Relaxed structures: P63/mmc Hf3Al3C5(0001) on P-3m1 TiSe2(0001)

13 cells of Hf3Al3C5(0001) on 12 of TiSe2(0001), with [7-5-20] along [1-100]; the film is strained by +2.9% and +2.9% in the plane and −1.5% along its normal. The learned potential PET-MAD placed the film on the substrate, for up to three pairs of terminations. DFT then relaxed up to 6 Å on each side of the interface, with the rest of the substrate held and the rest of the film rigid, and the same atoms of each slab alone.

The interface (39 Al, 65 C, 39 Hf, 48 Se and 24 Ti atoms), relaxed in r2SCAN+rVV10:
215
Lattice="0 12.2842 0 -10.6385 -6.1421 0 0 0 38.4" pbc="T T F"
Se -8.868 -5.119 7.641
Se -7.095 -2.048 7.641
Se -3.548 -2.048 7.641
Se -8.868 1.023 7.641
Se -5.322 1.023 7.641
Se -1.775 1.023 7.641
Se -7.095 4.095 7.641
Se -3.548 4.095 7.641
Se -0.002 4.095 7.641
Se -5.322 7.166 7.641
Se -1.775 7.166 7.641
Se -0.002 10.237 7.641
Ti -8.874 -3.082 9.16
Ti -7.101 -0.011 9.16
Ti -3.554 -0.011 9.16
Ti -8.874 3.06 9.16
Ti -5.327 3.06 9.16
Ti -1.781 3.06 9.16
Ti -7.101 6.131 9.16
Ti -3.554 6.131 9.16
Ti -0.008 6.131 9.16
Ti -5.327 9.202 9.16
Ti -1.781 9.202 9.16
Ti -0.008 12.273 9.16
Se -7.095 -4.092 10.681
Se -8.868 -1.021 10.681
Se -5.322 -1.021 10.681
Se -1.776 -1.021 10.681
Se -7.095 2.05 10.681
Se -3.549 2.05 10.681
Se -0.003 2.05 10.681
Se -8.868 5.121 10.681
Se -5.322 5.121 10.681
Se -1.776 5.121 10.681
Se -3.549 8.192 10.681
Se -0.003 8.192 10.681
Se -7.109 -1.993 13.613
Se -3.543 -2.04 13.583
Se -1.76 0.933 13.624
Se -8.939 1.04 13.62
Se -0.043 4.035 13.613
Se -10.627 4.068 13.581
Se -8.799 7.133 13.613
Se -1.786 7.149 13.58
Se -5.254 7.203 13.619
Se -5.346 1.066 13.692
Se -3.573 4.033 13.692
Se -7.029 4.075 13.69
Ti -8.861 -3.093 15.033
Ti -5.313 -2.983 15.088
Ti -3.597 -0.021 15.089
Ti -7.201 0.091 15.116
Ti -1.801 2.914 15.122
Ti -8.847 3.113 15.088
Ti -10.538 6.068 15.092
Ti -3.501 6.092 15.09
Ti -0.093 6.077 15.091
Ti -6.936 6.165 15.119
Ti -1.77 9.201 15.06
Ti -5.308 3.066 15.306
Se -10.574 -4.174 16.633
Se -7.064 -4.026 16.63
Se -8.947 -1.06 16.631
Se -5.417 -0.96 16.673
Se -1.787 4.982 16.679
Se -8.743 5.151 16.676
Se -0.116 8.117 16.713
Se -3.536 8.312 16.709
Se -1.657 11.174 16.713
Se -3.491 1.863 16.767
Se -7.261 2.077 16.763
Se -5.192 5.238 16.764
Al -10.25 -4.488 19.037
Al -6.957 -3.615 19.038
Al -9.36 -1.199 19.037
Al -6.059 -0.334 19.034
Al -2.864 0.715 19.02
Al -8.545 2.086 19.021
Al -2.013 4.079 19.035
Al -7.857 5.377 19.035
Al -4.52 6.32 19.024
Al -1.158 7.355 18.998
Al -3.648 9.572 18.999
Al -0.483 10.619 18.997
Al -5.31 3.039 19.068
C -7.457 -1.708 19.734
C -4.154 -0.766 19.726
C -0.963 0.242 19.739
C -9.906 0.68 19.737
C -0.122 3.559 19.735
C -9.183 3.947 19.727
C -2.588 5.946 19.727
C -8.35 7.277 19.735
C -5.057 8.204 19.739
C -6.613 1.582 19.78
C -3.391 2.642 19.781
C -5.921 4.9 19.78
C -1.762 9.184 19.756
Hf -8.856 -3.105 21.249
Hf -8.012 0.202 21.25
Hf -1.504 2.114 21.249
Hf -6.413 6.794 21.25
Hf -5.577 -2.189 21.251
Hf -2.324 -1.215 21.252
Hf -4.764 1.146 21.271
Hf -10.486 2.578 21.252
Hf -7.219 3.509 21.272
Hf -3.946 4.454 21.272
Hf -0.651 5.418 21.252
Hf -9.702 5.881 21.25
Hf -3.12 7.749 21.253
C -10.223 -4.515 22.462
C -6.95 -3.583 22.462
C -9.393 -1.213 22.462
C -6.115 -0.281 22.466
C -2.852 0.682 22.468
C -8.577 2.087 22.467
C -5.309 3.038 22.48
C -2.032 3.999 22.467
C -7.78 5.395 22.466
C -4.499 6.344 22.468
C -1.213 7.292 22.465
C -3.674 9.648 22.465
C -0.403 10.601 22.465
Hf -7.486 -1.688 23.825
Hf -4.215 -0.745 23.829
Hf -0.945 0.206 23.827
Hf -9.939 0.677 23.827
Hf -6.669 1.62 23.834
Hf -3.396 2.567 23.834
Hf -0.123 3.513 23.825
Hf -9.129 3.986 23.829
Hf -5.852 4.928 23.834
Hf -2.574 5.875 23.829
Hf -8.31 7.29 23.825
Hf -5.034 8.232 23.827
Hf -1.76 9.181 23.828
C -8.856 -3.106 25.142
C -5.582 -2.161 25.142
C -2.309 -1.216 25.142
C -8.037 0.201 25.142
C -4.764 1.146 25.142
C -1.491 2.091 25.142
C -10.492 2.563 25.142
C -7.219 3.508 25.142
C -3.946 4.453 25.142
C -0.672 5.398 25.142
C -9.674 5.871 25.142
C -6.401 6.816 25.142
C -3.128 7.761 25.142
Hf -10.218 -4.524 26.414
Hf -6.945 -3.579 26.414
Hf -9.4 -1.216 26.414
Hf -6.127 -0.271 26.414
Hf -2.853 0.674 26.414
Hf -8.582 2.091 26.414
Hf -5.308 3.036 26.414
Hf -2.035 3.981 26.414
Hf -7.763 5.398 26.414
Hf -4.49 6.343 26.414
Hf -1.216 7.288 26.414
Hf -3.671 9.65 26.414
Hf -0.398 10.595 26.414
C -7.492 -1.688 27.782
C -4.218 -0.744 27.782
C -0.945 0.201 27.782
C -9.947 0.674 27.782
C -6.673 1.619 27.782
C -3.4 2.564 27.782
C -0.127 3.509 27.782
C -9.128 3.981 27.782
C -5.855 4.926 27.782
C -2.582 5.871 27.782
C -8.31 7.288 27.782
C -5.037 8.233 27.782
C -1.763 9.178 27.782
Al -8.857 -3.107 28.672
Al -5.583 -2.162 28.672
Al -2.31 -1.217 28.672
Al -8.038 0.2 28.672
Al -4.765 1.145 28.672
Al -1.491 2.09 28.672
Al -10.493 2.562 28.672
Al -7.22 3.507 28.672
Al -3.946 4.452 28.672
Al -0.673 5.397 28.672
Al -9.675 5.87 28.672
Al -6.401 6.815 28.672
Al -3.128 7.76 28.672
C -8.852 -3.103 30.632
C -5.578 -2.158 30.632
C -2.305 -1.213 30.632
C -8.033 0.204 30.632
C -4.76 1.149 30.632
C -1.487 2.094 30.632
C -10.488 2.567 30.632
C -7.215 3.511 30.632
C -3.942 4.456 30.632
C -0.668 5.401 30.632
C -9.67 5.874 30.632
C -6.397 6.819 30.632
C -3.123 7.764 30.632
Al -7.488 -1.686 30.815
Al -4.215 -0.741 30.815
Al -0.941 0.204 30.815
Al -9.943 0.676 30.815
Al -6.67 1.621 30.815
Al -3.396 2.566 30.815
Al -0.123 3.511 30.815
Al -9.125 3.984 30.815
Al -5.851 4.929 30.815
Al -2.578 5.874 30.815
Al -8.306 7.291 30.815
Al -5.033 8.236 30.815
Al -1.76 9.181 30.815

The strained slab of P63/mmc Hf3Al3C5(0001) alone (39 Al, 65 C and 39 Hf atoms), relaxed in r2SCAN+rVV10:
143
Lattice="0 12.2842 0 -10.6385 -6.1421 0 0 0 25.6" pbc="T T F"
Al -10.219 -4.532 6.931
Al -6.945 -3.587 6.931
Al -9.4 -1.224 6.931
Al -6.127 -0.279 6.931
Al -2.854 0.665 6.931
Al -8.582 2.083 6.931
Al -5.309 3.028 6.931
Al -2.035 3.973 6.931
Al -7.763 5.39 6.931
Al -4.49 6.335 6.931
Al -1.217 7.28 6.931
Al -3.672 9.643 6.931
Al -0.399 10.588 6.931
C -7.491 -1.696 7.438
C -4.218 -0.751 7.438
C -0.944 0.194 7.438
C -9.946 0.666 7.438
C -6.673 1.611 7.439
C -3.399 2.556 7.438
C -0.126 3.501 7.438
C -9.128 3.973 7.438
C -5.854 4.918 7.438
C -2.581 5.863 7.438
C -8.309 7.28 7.438
C -5.036 8.225 7.438
C -1.763 9.17 7.438
Hf -8.853 -3.115 9.121
Hf -5.58 -2.17 9.121
Hf -2.307 -1.225 9.121
Hf -8.034 0.192 9.121
Hf -4.762 1.137 9.121
Hf -1.488 2.082 9.121
Hf -10.49 2.554 9.121
Hf -7.216 3.499 9.121
Hf -3.943 4.444 9.121
Hf -0.67 5.389 9.121
Hf -9.671 5.862 9.121
Hf -6.398 6.807 9.121
Hf -3.125 7.752 9.121
C -10.216 -4.53 10.266
C -6.942 -3.585 10.266
C -9.397 -1.222 10.266
C -6.124 -0.278 10.266
C -2.85 0.667 10.266
C -8.579 2.085 10.266
C -5.305 3.03 10.266
C -2.032 3.975 10.266
C -7.761 5.392 10.266
C -4.487 6.337 10.266
C -1.214 7.282 10.266
C -3.669 9.644 10.266
C -0.396 10.589 10.266
Hf -7.486 -1.695 11.64
Hf -4.213 -0.751 11.64
Hf -0.94 0.194 11.64
Hf -9.941 0.667 11.64
Hf -6.668 1.612 11.64
Hf -3.395 2.557 11.64
Hf -0.121 3.502 11.64
Hf -9.123 3.974 11.64
Hf -5.85 4.919 11.64
Hf -2.576 5.864 11.64
Hf -8.305 7.281 11.64
Hf -5.031 8.226 11.64
Hf -1.758 9.171 11.64
C -8.854 -3.11 12.951
C -5.58 -2.165 12.951
C -2.307 -1.22 12.951
C -8.035 0.197 12.951
C -4.762 1.142 12.951
C -1.489 2.087 12.951
C -10.49 2.56 12.951
C -7.217 3.505 12.951
C -3.944 4.45 12.951
C -0.67 5.395 12.951
C -9.672 5.867 12.951
C -6.399 6.812 12.951
C -3.125 7.757 12.951
Hf -10.216 -4.527 14.222
Hf -6.943 -3.582 14.222
Hf -9.398 -1.22 14.222
Hf -6.124 -0.275 14.222
Hf -2.851 0.67 14.222
Hf -8.579 2.087 14.222
Hf -5.306 3.032 14.222
Hf -2.033 3.977 14.222
Hf -7.761 5.395 14.222
Hf -4.488 6.34 14.222
Hf -1.214 7.285 14.222
Hf -3.669 9.647 14.222
Hf -0.396 10.592 14.222
C -7.489 -1.692 15.591
C -4.216 -0.747 15.591
C -0.943 0.198 15.591
C -9.945 0.67 15.591
C -6.671 1.615 15.591
C -3.398 2.56 15.591
C -0.124 3.505 15.591
C -9.126 3.978 15.591
C -5.853 4.923 15.591
C -2.579 5.868 15.591
C -8.308 7.285 15.591
C -5.035 8.23 15.591
C -1.761 9.175 15.591
Al -8.854 -3.111 16.481
Al -5.581 -2.166 16.481
Al -2.308 -1.221 16.481
Al -8.036 0.197 16.481
Al -4.763 1.141 16.481
Al -1.489 2.086 16.481
Al -10.491 2.559 16.481
Al -7.218 3.504 16.481
Al -3.944 4.449 16.481
Al -0.671 5.394 16.481
Al -9.673 5.866 16.481
Al -6.399 6.811 16.481
Al -3.126 7.756 16.481
C -8.849 -3.107 18.44
C -5.576 -2.162 18.44
C -2.303 -1.217 18.44
C -8.031 0.201 18.44
C -4.758 1.146 18.44
C -1.484 2.091 18.44
C -10.486 2.563 18.44
C -7.213 3.508 18.44
C -3.939 4.453 18.44
C -0.666 5.398 18.44
C -9.668 5.87 18.44
C -6.394 6.815 18.44
C -3.121 7.76 18.44
Al -7.486 -1.689 18.624
Al -4.212 -0.744 18.624
Al -0.939 0.201 18.624
Al -9.941 0.673 18.624
Al -6.667 1.618 18.624
Al -3.394 2.563 18.624
Al -0.121 3.508 18.624
Al -9.122 3.98 18.624
Al -5.849 4.925 18.624
Al -2.576 5.87 18.624
Al -8.304 7.288 18.624
Al -5.031 8.232 18.624
Al -1.757 9.177 18.624

The interface (39 Al, 65 C, 39 Hf, 48 Se and 24 Ti atoms), relaxed in r2SCAN+rVV10:
215
Lattice="0 12.2842 0 -10.6385 -6.1421 0 0 0 38.4" pbc="T T F"
Se -8.868 -5.119 7.366
Se -7.095 -2.048 7.366
Se -3.548 -2.048 7.366
Se -8.868 1.023 7.366
Se -5.322 1.023 7.366
Se -1.775 1.023 7.366
Se -7.095 4.095 7.366
Se -3.548 4.095 7.366
Se -0.002 4.095 7.366
Se -5.322 7.166 7.366
Se -1.775 7.166 7.366
Se -0.002 10.237 7.366
Ti -8.874 -3.082 8.885
Ti -7.101 -0.011 8.885
Ti -3.554 -0.011 8.885
Ti -8.874 3.06 8.885
Ti -5.327 3.06 8.885
Ti -1.781 3.06 8.885
Ti -7.101 6.131 8.885
Ti -3.554 6.131 8.885
Ti -0.008 6.131 8.885
Ti -5.327 9.202 8.885
Ti -1.781 9.202 8.885
Ti -0.008 12.273 8.885
Se -7.095 -4.092 10.406
Se -8.868 -1.021 10.406
Se -5.322 -1.021 10.406
Se -1.776 -1.021 10.406
Se -7.095 2.05 10.406
Se -3.549 2.05 10.406
Se -0.003 2.05 10.406
Se -8.868 5.121 10.406
Se -5.322 5.121 10.406
Se -1.776 5.121 10.406
Se -3.549 8.192 10.406
Se -0.003 8.192 10.406
Se -1.791 1.034 13.348
Se -10.627 4.106 13.349
Se -3.547 10.215 13.345
Se -8.859 -5.097 13.361
Se -7.098 -2.054 13.371
Se -8.867 1.023 13.373
Se -5.349 1.017 13.358
Se -7.101 4.106 13.362
Se -3.567 4.085 13.361
Se -0.007 4.096 13.374
Se -1.76 7.144 13.36
Se -5.31 7.153 13.36
Ti -3.568 -0.017 14.848
Ti -8.867 -3.059 14.882
Ti -10.637 -0.006 14.884
Ti -7.112 -0.014 14.881
Ti -0.012 0.021 14.851
Ti -8.872 3.085 14.866
Ti -5.345 3.056 14.856
Ti -1.786 3.058 14.868
Ti -3.533 6.121 14.857
Ti -7.094 6.162 14.856
Ti -5.299 9.202 14.863
Ti -1.753 9.209 14.851
Se -1.774 -1.022 16.346
Se -5.316 -1.051 16.383
Se -8.865 -1.028 16.422
Se -3.594 2.021 16.387
Se -10.627 2.059 16.391
Se -7.118 2.059 16.412
Se -0.022 2.057 16.39
Se -5.323 5.11 16.409
Se -1.782 5.093 16.413
Se -8.865 5.166 16.395
Se -7.067 8.189 16.413
Se -3.509 8.159 16.387
Al -5.362 5.042 19.224
Al -4.519 1.749 19.308
Al -7.798 2.658 19.292
Al -2.083 4.119 19.307
Al -8.637 5.949 19.286
Al -2.935 7.418 19.302
Al -6.211 8.34 19.287
Al -9.457 -2.999 19.358
Al -3.738 -1.567 19.384
Al -6.998 -0.628 19.362
Al -10.275 0.315 19.362
Al -1.261 0.786 19.384
Al -0.456 9.748 19.377
C -9.982 -4.898 19.578
C -7.551 -2.51 19.575
C -5.088 -0.127 19.581
C -8.367 0.788 19.575
C -2.608 2.225 19.578
C -5.894 3.159 19.558
C -9.18 4.065 19.573
C -0.174 4.569 19.576
C -3.462 5.528 19.559
C -6.736 6.449 19.555
C -1.023 7.867 19.579
C -4.305 8.837 19.575
C -1.819 11.18 19.594
Al -9.983 -4.894 21.535
Al -7.542 -2.521 21.53
Al -5.091 -0.133 21.538
Al -8.365 0.8 21.53
Al -2.633 2.223 21.533
Al -5.904 3.167 21.512
Al -9.171 4.088 21.528
Al -0.188 4.566 21.531
Al -3.471 5.518 21.513
Al -6.727 6.449 21.51
Al -1.021 7.868 21.535
Al -4.293 8.817 21.531
Al -1.819 11.182 21.551
C -9.454 -2.993 22.424
C -3.731 -1.569 22.424
C -7 -0.623 22.424
C -10.278 0.317 22.423
C -1.268 0.79 22.424
C -4.542 1.743 22.43
C -7.815 2.68 22.43
C -2.092 4.101 22.429
C -5.365 5.044 22.432
C -8.633 5.98 22.431
C -2.919 7.405 22.43
C -6.187 8.347 22.43
C -0.455 9.763 22.424
Hf -8.093 -4.41 23.797
Hf -5.644 -2.042 23.798
Hf -8.917 -1.1 23.795
Hf -3.188 0.321 23.802
Hf -6.463 1.269 23.797
Hf -9.739 2.206 23.798
Hf -0.73 2.678 23.798
Hf -4.008 3.627 23.796
Hf -7.278 4.569 23.795
Hf -10.55 5.511 23.801
Hf -1.557 5.983 23.797
Hf -4.828 6.93 23.795
Hf -2.376 9.291 23.801
C -10.006 -4.882 25.069
C -7.551 -2.52 25.069
C -5.096 -0.157 25.069
C -8.369 0.788 25.069
C -2.641 2.205 25.069
C -5.914 3.15 25.069
C -9.188 4.095 25.069
C -0.186 4.568 25.069
C -3.459 5.512 25.069
C -6.733 6.457 25.069
C -1.004 7.875 25.069
C -4.278 8.82 25.069
C -1.823 11.182 25.069
Hf -9.46 -2.992 26.408
Hf -3.732 -1.575 26.408
Hf -7.005 -0.63 26.408
Hf -10.279 0.315 26.408
Hf -1.277 0.787 26.408
Hf -4.55 1.732 26.408
Hf -7.824 2.677 26.408
Hf -2.095 4.095 26.408
Hf -5.369 5.04 26.408
Hf -8.642 5.985 26.408
Hf -2.914 7.402 26.408
Hf -6.187 8.347 26.408
Hf -0.459 9.764 26.408
C -8.097 -4.411 27.759
C -5.642 -2.048 27.759
C -8.916 -1.103 27.759
C -3.187 0.314 27.759
C -6.461 1.259 27.759
C -9.734 2.204 27.759
C -0.732 2.676 27.759
C -4.006 3.621 27.759
C -7.279 4.566 27.759
C -10.552 5.511 27.759
C -1.55 5.984 27.759
C -4.824 6.929 27.759
C -2.369 9.291 27.759
Hf -10.007 -4.882 28.913
Hf -7.552 -2.52 28.913
Hf -5.097 -0.158 28.913
Hf -8.37 0.787 28.913
Hf -2.642 2.205 28.913
Hf -5.915 3.15 28.913
Hf -9.188 4.095 28.913
Hf -0.186 4.567 28.913
Hf -3.46 5.512 28.913
Hf -6.733 6.457 28.913
Hf -1.005 7.874 28.913
Hf -4.278 8.819 28.913
Hf -1.823 11.182 28.913
C -9.459 -2.992 30.654
C -3.73 -1.574 30.654
C -7.004 -0.629 30.654
C -10.277 0.316 30.654
C -1.275 0.788 30.654
C -4.549 1.733 30.654
C -7.822 2.678 30.654
C -2.094 4.095 30.654
C -5.367 5.04 30.654
C -8.64 5.985 30.654
C -2.912 7.403 30.654
C -6.185 8.348 30.654
C -0.457 9.765 30.654
Al -8.095 -4.407 31.063
Al -5.64 -2.045 31.063
Al -8.913 -1.1 31.063
Al -3.184 0.317 31.063
Al -6.458 1.262 31.063
Al -9.731 2.207 31.063
Al -0.73 2.68 31.063
Al -4.003 3.625 31.063
Al -7.276 4.57 31.063
Al -10.55 5.515 31.063
Al -1.548 5.987 31.063
Al -4.821 6.932 31.063
Al -2.366 9.294 31.063

The strained slab of P63/mmc Hf3Al3C5(0001) alone (39 Al, 65 C and 39 Hf atoms), relaxed in r2SCAN+rVV10:
143
Lattice="0 12.2842 0 -10.6385 -6.1421 0 0 0 25.6" pbc="T T F"
Al -9.457 -2.994 6.963
Al -3.729 -1.576 6.963
Al -7.002 -0.631 6.963
Al -10.276 0.313 6.963
Al -1.273 0.786 6.963
Al -4.547 1.731 6.963
Al -7.821 2.675 6.963
Al -2.092 4.093 6.963
Al -5.365 5.038 6.963
Al -8.639 5.982 6.963
Al -2.911 7.401 6.963
Al -6.184 8.345 6.963
Al -0.456 9.763 6.963
C -10.003 -4.88 7.141
C -7.548 -2.517 7.141
C -5.093 -0.154 7.141
C -8.367 0.79 7.141
C -2.638 2.208 7.141
C -5.912 3.153 7.141
C -9.186 4.097 7.141
C -0.183 4.57 7.141
C -3.457 5.515 7.141
C -6.73 6.46 7.141
C -1.002 7.877 7.141
C -4.275 8.823 7.141
C -1.82 11.185 7.141
Al -10.002 -4.878 9.101
Al -7.547 -2.516 9.101
Al -5.092 -0.154 9.101
Al -8.365 0.791 9.101
Al -2.637 2.209 9.101
Al -5.91 3.154 9.101
Al -9.184 4.099 9.101
Al -0.182 4.571 9.101
Al -3.455 5.516 9.101
Al -6.729 6.461 9.101
Al -1 7.878 9.101
Al -4.274 8.823 9.101
Al -1.819 11.186 9.101
C -9.454 -2.989 9.99
C -3.726 -1.571 9.99
C -6.999 -0.626 9.99
C -10.273 0.319 9.99
C -1.271 0.791 9.99
C -4.544 1.736 9.99
C -7.818 2.681 9.99
C -2.089 4.098 9.99
C -5.363 5.043 9.99
C -8.636 5.988 9.99
C -2.908 7.406 9.99
C -6.181 8.351 9.99
C -0.453 9.768 9.99
Hf -8.097 -4.406 11.367
Hf -5.642 -2.044 11.367
Hf -8.916 -1.099 11.367
Hf -3.187 0.319 11.367
Hf -6.461 1.264 11.367
Hf -9.734 2.209 11.367
Hf -0.732 2.681 11.367
Hf -4.005 3.626 11.367
Hf -7.279 4.571 11.367
Hf -10.552 5.516 11.367
Hf -1.55 5.988 11.367
Hf -4.824 6.933 11.367
Hf -2.369 9.296 11.367
C -10.003 -4.88 12.636
C -7.548 -2.518 12.636
C -5.093 -0.155 12.636
C -8.367 0.789 12.636
C -2.638 2.207 12.636
C -5.912 3.152 12.636
C -9.185 4.097 12.636
C -0.183 4.569 12.636
C -3.457 5.514 12.636
C -6.73 6.459 12.636
C -1.002 7.877 12.636
C -4.275 8.821 12.636
C -1.82 11.184 12.636
Hf -9.458 -2.991 13.975
Hf -3.729 -1.573 13.975
Hf -7.003 -0.628 13.975
Hf -10.276 0.317 13.975
Hf -1.274 0.789 13.975
Hf -4.548 1.734 13.975
Hf -7.821 2.679 13.975
Hf -2.093 4.096 13.975
Hf -5.366 5.041 13.975
Hf -8.639 5.986 13.975
Hf -2.911 7.404 13.975
Hf -6.184 8.349 13.975
Hf -0.456 9.766 13.975
C -8.095 -4.409 15.327
C -5.64 -2.047 15.327
C -8.913 -1.102 15.327
C -3.185 0.316 15.327
C -6.458 1.261 15.327
C -9.731 2.206 15.327
C -0.73 2.678 15.327
C -4.003 3.623 15.327
C -7.276 4.568 15.327
C -10.55 5.513 15.327
C -1.548 5.985 15.327
C -4.821 6.93 15.327
C -2.366 9.293 15.327
Hf -10.004 -4.881 16.481
Hf -7.549 -2.518 16.481
Hf -5.094 -0.156 16.481
Hf -8.367 0.789 16.481
Hf -2.639 2.206 16.481
Hf -5.912 3.151 16.481
Hf -9.186 4.096 16.481
Hf -0.184 4.569 16.481
Hf -3.457 5.514 16.481
Hf -6.731 6.459 16.481
Hf -1.002 7.876 16.481
Hf -4.276 8.821 16.481
Hf -1.821 11.183 16.481
C -9.456 -2.99 18.222
C -3.728 -1.573 18.222
C -7.001 -0.628 18.222
C -10.274 0.317 18.222
C -1.273 0.79 18.222
C -4.546 1.735 18.222
C -7.819 2.68 18.222
C -2.091 4.097 18.222
C -5.364 5.042 18.222
C -8.638 5.987 18.222
C -2.909 7.404 18.222
C -6.183 8.349 18.222
C -0.454 9.767 18.222
Al -8.092 -4.406 18.631
Al -5.637 -2.043 18.631
Al -8.91 -1.098 18.631
Al -3.182 0.319 18.631
Al -6.455 1.264 18.631
Al -9.729 2.209 18.631
Al -0.727 2.682 18.631
Al -4 3.626 18.631
Al -7.274 4.571 18.631
Al -10.547 5.516 18.631
Al -1.545 5.989 18.631
Al -4.819 6.934 18.631
Al -2.364 9.296 18.631
